Relaxed structures: P63/mmc CuScO2(10-10) on I4/mmm CaO2(001)

2 cells of CuScO2(10-10) on 7 of CaO2(001), with [1-210] along [100]; the film is strained by +1.9% and +0.7% in the plane and −0.8% along its normal. The learned potential PET-MAD placed the film on the substrate, for up to three pairs of terminations. DFT then relaxed up to 6 Å on each side of the interface, with the rest of the substrate held and the rest of the film rigid, and the same atoms of each slab alone.

The interface (42 Ca, 28 Cu, 140 O and 28 Sc atoms), relaxed in r2SCAN+rVV10:
238
Lattice="3.2731 0 0 0 22.9119 0 0 0 51.2" pbc="T T F"
O 3.271 3.264 6.763
O 3.271 6.537 6.763
O 3.271 9.81 6.763
O 3.271 13.084 6.763
O 3.271 16.357 6.763
O 3.271 19.63 6.763
O 3.271 22.903 6.763
Ca 1.634 1.629 7.585
Ca 1.634 4.902 7.585
Ca 1.634 8.175 7.585
Ca 1.634 11.449 7.585
Ca 1.634 14.722 7.585
Ca 1.634 17.995 7.585
Ca 1.634 21.268 7.585
O 0 3.267 8.272
O 0 6.54 8.272
O 0 9.813 8.272
O 0 13.086 8.272
O 0 16.36 8.272
O 0 19.633 8.272
O 0 22.906 8.272
O 1.622 1.641 10.125
O 1.622 4.914 10.125
O 1.622 8.188 10.125
O 1.622 11.461 10.125
O 1.622 14.734 10.125
O 1.622 18.007 10.125
O 1.622 21.28 10.125
Ca 3.264 0.001 10.886
Ca 3.264 3.274 10.886
Ca 3.264 6.547 10.886
Ca 3.264 9.82 10.886
Ca 3.264 13.093 10.886
Ca 3.264 16.366 10.886
Ca 3.264 19.64 10.886
O 1.637 1.637 11.622
O 1.637 4.91 11.622
O 1.637 8.183 11.622
O 1.637 11.456 11.622
O 1.637 14.729 11.622
O 1.637 18.002 11.622
O 1.637 21.275 11.622
O 0 0 13.436
O 0 3.273 13.436
O 0 6.546 13.436
O 0 9.819 13.436
O 0 13.092 13.436
O 0 16.366 13.436
O 0 19.639 13.436
Ca 1.637 1.637 14.187
Ca 1.637 4.91 14.187
Ca 1.637 8.183 14.187
Ca 1.637 11.456 14.187
Ca 1.637 14.729 14.187
Ca 1.637 18.002 14.187
Ca 1.637 21.275 14.187
O 0 0 14.939
O 0 3.273 14.939
O 0 6.546 14.939
O 0 9.819 14.939
O 0 13.092 14.939
O 0 16.366 14.939
O 0 19.639 14.939
O 1.637 1.637 16.753
O 1.637 4.91 16.753
O 1.637 8.183 16.753
O 1.637 11.456 16.753
O 1.637 14.729 16.753
O 1.637 18.002 16.753
O 1.637 21.275 16.753
Ca 0 0 17.504
Ca 0 3.273 17.504
Ca 0 6.546 17.504
Ca 0 9.819 17.504
Ca 0 13.092 17.504
Ca 0 16.366 17.504
Ca 0 19.639 17.504
O 1.637 1.637 18.256
O 1.637 4.91 18.256
O 1.637 8.183 18.256
O 1.637 11.456 18.256
O 1.637 14.729 18.256
O 1.637 18.002 18.256
O 1.637 21.275 18.256
O 0 0 20.069
O 0 3.273 20.069
O 0 6.546 20.069
O 0 9.819 20.069
O 0 13.092 20.069
O 0 16.366 20.069
O 0 19.639 20.069
Ca 1.672 1.62 20.736
Ca 1.64 14.728 20.736
Ca 1.685 4.897 20.796
Ca 1.632 8.185 20.775
Ca 1.648 17.978 20.755
Ca 1.644 11.43 20.916
Ca 1.639 21.272 20.905
O 0.086 3.211 21.549
O 0.118 6.49 21.537
O 0.061 0.088 21.562
O 3.228 9.717 21.559
O 0.008 13.195 21.568
O 0.012 16.357 21.576
O 0.029 19.527 21.569
O 1.399 11.48 23.23
O 1.82 21.347 23.232
O 1.663 4.902 23.258
O 1.809 8.165 23.385
O 1.61 1.624 23.699
Ca 0.034 6.467 23.892
O 1.573 14.648 23.943
O 1.632 18.058 23.878
Ca 0.025 3.39 23.961
Ca 3.18 12.919 24.146
Ca 3.24 0.053 24.219
Ca 0.156 9.631 24.246
Ca 3.268 19.76 24.167
Ca 0.01 16.344 24.543
O 1.791 11.178 24.647
O 1.565 21.382 24.703
O 1.686 5.011 24.763
O 1.61 7.854 24.834
O 1.671 2.278 25.044
O 1.682 14.898 25.429
O 1.653 17.823 25.369
O 0.025 12.661 26.425
O 0.024 0.624 26.547
O 0.019 19.985 26.455
O 0.047 9.097 26.645
Cu 0.027 10.894 26.906
Cu 0.028 21.756 26.919
Sc 1.659 1.723 27.158
Sc 1.688 8.011 27.197
Sc 1.658 13.567 27.236
Sc 1.655 19.072 27.241
O 0.026 2.976 27.974
Cu 0.033 4.846 28.05
O 0.04 6.718 27.957
O 0.022 14.529 28.224
O 0.02 18.074 28.2
Cu 0.021 16.303 28.385
O 1.662 12.446 29.048
O 1.663 0.928 29.081
O 1.674 8.744 29.104
Cu 1.667 10.604 29.057
O 1.659 20.143 29.065
Cu 1.662 21.986 29.052
Sc 0.027 2.012 29.91
Sc 0.035 7.639 29.919
Sc 0.026 13.434 29.978
Sc 0.023 19.14 29.978
O 1.665 3.002 30.841
Cu 1.667 4.827 30.833
O 1.669 6.654 30.838
O 1.664 14.456 30.891
Cu 1.662 16.286 30.878
O 1.66 18.115 30.886
O 0.03 0.938 31.781
O 0.025 8.719 31.781
Cu 0.028 10.556 31.779
O 0.03 12.394 31.781
O 0.025 20.174 31.781
Cu 0.028 22.012 31.779
Sc 1.667 1.964 32.694
Sc 1.662 7.693 32.693
Sc 1.667 13.42 32.694
Sc 1.662 19.149 32.693
O 0.031 2.99 33.606
Cu 0.028 4.828 33.608
O 0.025 6.666 33.607
O 0.031 14.446 33.606
Cu 0.028 16.284 33.608
O 0.025 18.122 33.607
O 1.667 0.938 34.541
O 1.662 8.719 34.541
Cu 1.664 10.556 34.539
O 1.667 12.394 34.541
O 1.662 20.174 34.541
Cu 1.664 22.012 34.539
Sc 0.03 1.964 35.454
Sc 0.025 7.693 35.453
Sc 0.03 13.42 35.454
Sc 0.025 19.149 35.453
O 1.668 2.99 36.366
Cu 1.664 4.828 36.368
O 1.661 6.666 36.367
O 1.668 14.446 36.366
Cu 1.664 16.284 36.368
O 1.661 18.122 36.367
O 0.03 0.938 37.301
O 0.025 8.719 37.302
Cu 0.028 10.556 37.3
O 0.03 12.394 37.301
O 0.025 20.174 37.302
Cu 0.028 22.012 37.3
Sc 1.667 1.964 38.215
Sc 1.662 7.693 38.214
Sc 1.667 13.42 38.215
Sc 1.662 19.149 38.214
O 0.031 2.99 39.127
Cu 0.028 4.828 39.129
O 0.025 6.666 39.127
O 0.031 14.446 39.127
Cu 0.028 16.284 39.129
O 0.025 18.122 39.127
O 1.667 0.927 40.033
O 1.661 8.731 40.032
O 1.667 12.383 40.033
O 1.661 20.187 40.032
Cu 1.664 10.557 40.059
Cu 1.664 22.013 40.059
Sc 0.024 7.753 40.95
Sc 0.024 19.209 40.95
Sc 0.03 1.906 40.952
Sc 0.03 13.362 40.952
O 1.667 2.988 41.808
Cu 1.664 4.828 41.809
O 1.661 6.671 41.804
O 1.667 14.444 41.808
Cu 1.664 16.284 41.809
O 1.661 18.127 41.804
Cu 0.032 10.556 42.681
Cu 0.032 22.012 42.681
O 0.037 0.934 42.819
O 0.028 8.722 42.819
O 0.037 12.39 42.819
O 0.028 20.178 42.819
Sc 1.66 2.175 43.661
Sc 1.656 7.479 43.659
Sc 1.66 13.631 43.661
Sc 1.656 18.935 43.659
Cu 0.025 4.825 44.436
Cu 0.025 16.281 44.436
O 0.025 3.007 44.491
O 0.019 6.643 44.483
O 0.025 14.463 44.491
O 0.019 18.099 44.483

The strained slab of P63/mmc CuScO2(10-10) alone (28 Cu, 56 O and 28 Sc atoms), relaxed in r2SCAN+rVV10:
112
Lattice="3.2731 0 0 0 22.9119 0 0 0 32" pbc="T T F"
O 0.029 0.914 6.966
O 0.028 8.737 6.964
Cu 0.028 10.553 7.034
O 0.029 12.37 6.965
O 0.028 20.193 6.964
Cu 0.028 22.009 7.035
Sc 1.665 1.741 7.795
Sc 1.664 7.912 7.794
Sc 1.665 13.197 7.794
Sc 1.664 19.368 7.794
O 0.03 2.995 8.632
O 0.028 6.66 8.633
O 0.029 14.45 8.632
O 0.028 18.115 8.633
Cu 0.029 4.827 8.777
Cu 0.029 16.283 8.776
O 1.664 8.719 9.649
Cu 1.665 10.556 9.636
O 1.664 20.174 9.649
Cu 1.665 22.011 9.635
O 1.666 0.936 9.65
O 1.666 12.393 9.65
Sc 0.03 2.03 10.502
Sc 0.027 7.626 10.501
Sc 0.03 13.486 10.502
Sc 0.027 19.082 10.501
O 1.667 3.005 11.418
Cu 1.665 4.828 11.395
O 1.664 6.652 11.418
O 1.667 14.461 11.418
Cu 1.665 16.284 11.396
O 1.664 18.108 11.418
O 0.031 0.939 12.332
O 0.026 8.719 12.332
Cu 0.029 10.557 12.33
O 0.031 12.395 12.332
O 0.026 20.175 12.332
Cu 0.029 22.013 12.33
Sc 1.668 1.964 13.245
Sc 1.663 7.693 13.244
Sc 1.668 13.42 13.245
Sc 1.663 19.149 13.244
O 0.032 2.991 14.157
Cu 0.029 4.829 14.159
O 0.026 6.667 14.157
O 0.032 14.447 14.157
Cu 0.029 16.285 14.159
O 0.026 18.123 14.157
O 1.668 0.939 15.092
O 1.663 8.719 15.092
Cu 1.665 10.557 15.09
O 1.668 12.395 15.092
O 1.663 20.175 15.092
Cu 1.665 22.013 15.09
Sc 0.031 1.964 16.005
Sc 0.026 7.693 16.004
Sc 0.031 13.42 16.005
Sc 0.026 19.149 16.004
O 1.669 2.991 16.917
Cu 1.665 4.829 16.919
O 1.662 6.667 16.918
O 1.669 14.447 16.917
Cu 1.665 16.285 16.919
O 1.662 18.123 16.918
O 0.031 0.939 17.852
O 0.026 8.719 17.852
Cu 0.029 10.557 17.85
O 0.031 12.395 17.852
O 0.026 20.175 17.852
Cu 0.029 22.013 17.85
Sc 1.668 1.964 18.765
Sc 1.663 7.693 18.764
Sc 1.668 13.42 18.765
Sc 1.663 19.149 18.764
O 0.032 2.991 19.677
Cu 0.029 4.829 19.68
O 0.026 6.667 19.678
O 0.032 14.447 19.677
Cu 0.029 16.285 19.68
O 0.026 18.123 19.678
O 1.668 0.928 20.584
O 1.662 8.732 20.583
Cu 1.665 10.557 20.609
O 1.668 12.384 20.584
O 1.662 20.188 20.583
Cu 1.665 22.013 20.609
Sc 0.031 1.906 21.502
Sc 0.025 7.753 21.5
Sc 0.031 13.362 21.502
Sc 0.025 19.209 21.5
O 1.668 2.989 22.358
Cu 1.665 4.829 22.359
O 1.662 6.671 22.355
O 1.668 14.445 22.358
Cu 1.665 16.285 22.359
O 1.662 18.127 22.355
Cu 0.033 10.556 23.232
Cu 0.033 22.012 23.232
O 0.038 0.934 23.37
O 0.029 8.723 23.37
O 0.038 12.39 23.37
O 0.029 20.179 23.37
Sc 1.661 2.176 24.212
Sc 1.657 7.479 24.209
Sc 1.661 13.632 24.212
Sc 1.657 18.935 24.209
O 0.025 3.008 25.041
Cu 0.026 4.825 24.987
O 0.02 6.643 25.034
O 0.025 14.463 25.041
Cu 0.026 16.281 24.987
O 0.02 18.099 25.034
